Relaxed structures from a DFT study of NH3 adsorbed on bare CoSi2(111), ending in a Si-Co-Si trilayer

They can include metastable forms and reference structures, such as a clean host or a free molecule. Learned potentials proposed many of the starting structures, and made any amorphous part.

A slab (Co27H3NSi54), relaxed in rev-vdW-DF2 with the first 27 atoms held:
85
Lattice="11.3464 0 0 -5.6732 9.8263 0 0 0 25.195" pbc="T T F"
Si 0 0 5.039
Si 3.782 0 5.039
Si 7.564 0 5.039
Si -1.891 3.275 5.039
Si 1.891 3.275 5.039
Si 5.673 3.275 5.039
Si -3.782 6.551 5.039
Si 0 6.551 5.039
Si 3.782 6.551 5.039
Co 0 2.184 5.811
Co 3.782 2.184 5.811
Co 7.565 2.184 5.811
Co -1.891 5.459 5.811
Co 1.891 5.459 5.811
Co 5.673 5.459 5.811
Co -3.782 8.735 5.811
Co 0 8.735 5.811
Co 3.782 8.735 5.811
Si 1.891 1.091 6.583
Si 5.673 1.091 6.583
Si 9.455 1.091 6.583
Si 0 4.367 6.583
Si 3.782 4.367 6.583
Si 7.564 4.367 6.583
Si -1.891 7.642 6.583
Si 1.891 7.642 6.583
Si 5.673 7.642 6.583
Si 0.015 2.191 8.104
Si 3.785 2.182 8.09
Si 7.557 2.191 8.103
Si 1.892 5.442 8.104
Si 5.679 5.442 8.104
Si -1.887 5.456 8.102
Si -3.765 8.737 8.104
Si -0.01 8.737 8.103
Si 3.786 8.732 8.113
Co 1.91 1.098 8.907
Co 5.662 1.098 8.905
Co 9.459 1.101 8.913
Co 3.786 4.347 8.907
Co 0.003 4.365 8.93
Co 7.571 4.366 8.929
Co -1.887 7.637 8.929
Co 1.885 7.634 8.913
Co 5.687 7.634 8.914
Si 7.561 0.002 9.648
Si 0.012 0.002 9.651
Si -1.886 3.284 9.738
Si 1.895 3.273 9.732
Si 5.679 3.273 9.73
Si -3.767 6.542 9.737
Si -0.006 6.542 9.737
Si 3.786 6.539 9.651
Si -1.887 9.822 9.73
Si 1.921 1.099 11.218
Si 5.66 1.099 11.216
Si 9.465 1.115 11.235
Si 3.79 4.337 11.218
Si 0.009 4.362 11.245
Si 7.574 4.362 11.245
Si -1.882 7.636 11.245
Si 1.876 7.623 11.235
Si 5.706 7.623 11.236
Co 0.017 0.001 11.937
Co 7.562 0.001 11.932
Co 3.789 6.535 11.937
Co 3.789 0 12.048
Co 5.677 3.269 12.048
Co -1.883 3.273 12.065
Co 1.902 3.269 12.05
Co -3.772 6.545 12.064
Co 0.005 6.545 12.065
Si 3.787 8.731 12.57
Si 0.013 2.167 12.702
Si 3.787 2.18 12.745
Si 7.561 2.167 12.7
Si -1.886 5.456 12.749
Si 1.911 5.455 12.702
Si 5.662 5.456 12.7
Si -3.785 8.745 12.7
Si 0.012 8.745 12.699
N 3.781 8.737 14.547
H 4.614 8.248 14.902
H 2.938 8.261 14.897
H 3.788 9.705 14.894

A slab (Co27H3NSi54), relaxed in vdW-DF2 with the first 27 atoms held:
85
Lattice="11.6053 0 0 -5.8027 10.0505 0 0 0 25.77" pbc="T T F"
Si 0 0 5.154
Si 3.869 0 5.154
Si 7.737 0 5.154
Si -1.934 3.35 5.154
Si 1.934 3.35 5.154
Si 5.802 3.35 5.154
Si -3.869 6.7 5.154
Si 0 6.7 5.154
Si 3.869 6.7 5.154
Co 0 2.234 5.944
Co 3.869 2.234 5.944
Co 7.737 2.234 5.944
Co -1.934 5.584 5.944
Co 1.934 5.584 5.944
Co 5.802 5.584 5.944
Co -3.869 8.934 5.944
Co 0 8.934 5.944
Co 3.869 8.934 5.944
Si 1.934 1.116 6.733
Si 5.802 1.116 6.733
Si 9.671 1.116 6.733
Si 0 4.466 6.733
Si 3.869 4.466 6.733
Si 7.737 4.466 6.733
Si -1.934 7.817 6.733
Si 1.934 7.817 6.733
Si 5.802 7.817 6.733
Si 0.021 2.239 8.285
Si 3.873 2.231 8.265
Si 7.726 2.239 8.284
Si -1.928 5.58 8.284
Si 1.94 5.563 8.284
Si 5.807 5.563 8.285
Si -3.849 8.94 8.285
Si -0.01 8.94 8.284
Si 3.873 8.931 8.3
Co 1.958 1.124 9.115
Co 5.788 1.125 9.113
Co 9.676 1.128 9.118
Co 3.874 4.442 9.115
Co 0.006 4.463 9.139
Co 7.743 4.464 9.138
Co -1.929 7.813 9.138
Co 1.927 7.806 9.118
Co 5.819 7.807 9.12
Si 0.013 0.003 9.871
Si 7.733 0.002 9.867
Si 3.873 6.688 9.872
Si 1.941 3.346 9.973
Si 5.808 3.346 9.972
Si -1.928 3.361 9.972
Si -3.851 6.69 9.972
Si -0.006 6.69 9.972
Si -1.929 10.048 9.971
Si 1.969 1.123 11.487
Si 5.793 1.122 11.484
Si 9.685 1.149 11.503
Si 3.881 4.434 11.486
Si 0.014 4.459 11.513
Si 7.749 4.459 11.513
Si -1.921 7.81 11.513
Si 1.913 7.789 11.502
Si 5.849 7.79 11.504
Co 3.879 6.687 12.205
Co -5.785 10.048 12.204
Co 1.939 10.047 12.198
Co 1.949 3.342 12.336
Co 5.81 3.342 12.334
Co -1.923 3.351 12.344
Co -3.851 6.69 12.343
Co 0.005 6.689 12.344
Co -1.923 10.048 12.334
Si 3.876 8.93 12.855
Si 0.011 2.215 13.021
Si 7.739 2.215 13.018
Si 1.956 5.583 13.021
Si 5.794 5.584 13.02
Si -3.873 8.941 13.019
Si 0.018 8.941 13.018
Si 3.875 2.229 13.065
Si -1.928 5.58 13.073
N 3.868 8.935 14.924
H 3.043 8.446 15.277
H 4.704 8.468 15.284
H 3.854 9.895 15.277

A slab (Co27H3NSi54), relaxed in RPBE with the first 27 atoms held:
85
Lattice="11.4353 0 0 -5.7177 9.9033 0 0 0 25.3925" pbc="T T F"
Si 0 0 5.079
Si 3.812 0 5.079
Si 7.624 0 5.079
Si -1.905 3.301 5.079
Si 1.905 3.301 5.079
Si 5.717 3.301 5.079
Si -3.812 6.602 5.079
Si 0 6.602 5.079
Si 3.812 6.602 5.079
Co 0 2.201 5.856
Co 3.812 2.201 5.856
Co 7.624 2.201 5.856
Co -1.906 5.502 5.856
Co 1.905 5.502 5.856
Co 5.717 5.502 5.856
Co -3.812 8.803 5.856
Co 0 8.803 5.856
Co 3.812 8.803 5.856
Si 1.905 1.1 6.635
Si 5.717 1.1 6.635
Si 9.529 1.1 6.635
Si 0 4.401 6.635
Si 3.812 4.401 6.635
Si 7.624 4.401 6.635
Si -1.906 7.702 6.635
Si 1.905 7.702 6.635
Si 5.717 7.702 6.635
Si 0.015 2.208 8.167
Si 3.815 2.199 8.154
Si 7.616 2.208 8.166
Si -1.902 5.499 8.165
Si 1.907 5.485 8.167
Si 5.723 5.486 8.167
Si -3.795 8.806 8.167
Si -0.01 8.806 8.167
Si 3.815 8.8 8.176
Co 1.924 1.106 8.976
Co 5.707 1.106 8.975
Co 9.534 1.108 8.982
Co 0.003 4.399 8.997
Co 3.816 4.382 8.976
Co 7.63 4.4 8.997
Co -1.901 7.697 8.997
Co 1.901 7.694 8.982
Co 5.731 7.694 8.983
Si 0.012 0.002 9.722
Si 7.62 0.002 9.72
Si 3.816 6.59 9.723
Si -1.901 3.309 9.806
Si 1.91 3.298 9.802
Si 5.723 3.299 9.801
Si -3.797 6.593 9.806
Si -0.005 6.593 9.807
Si -1.901 9.899 9.801
Si 1.934 1.107 11.304
Si 5.706 1.107 11.303
Si 9.539 1.122 11.321
Si 0.008 4.396 11.329
Si 3.82 4.373 11.305
Si 7.633 4.396 11.329
Si -1.897 7.696 11.329
Si 1.892 7.683 11.321
Si 5.75 7.684 11.323
Co 0.013 -0.001 12.028
Co 3.819 6.591 12.029
Co 1.907 9.902 12.025
Co 3.819 0 12.137
Co 1.917 3.294 12.139
Co 5.721 3.294 12.137
Co -1.899 3.299 12.152
Co -3.802 6.596 12.152
Co 0.005 6.596 12.153
Si 3.817 8.8 12.672
Si 0.012 2.185 12.769
Si 3.816 2.197 12.814
Si 7.62 2.185 12.766
Si -1.901 5.498 12.815
Si 1.925 5.498 12.769
Si 5.707 5.498 12.768
Si -3.814 8.813 12.767
Si 0.012 8.813 12.766
N 3.813 8.8 14.692
H 2.977 8.319 15.043
H 4.645 8.318 15.047
H 3.812 9.763 15.045
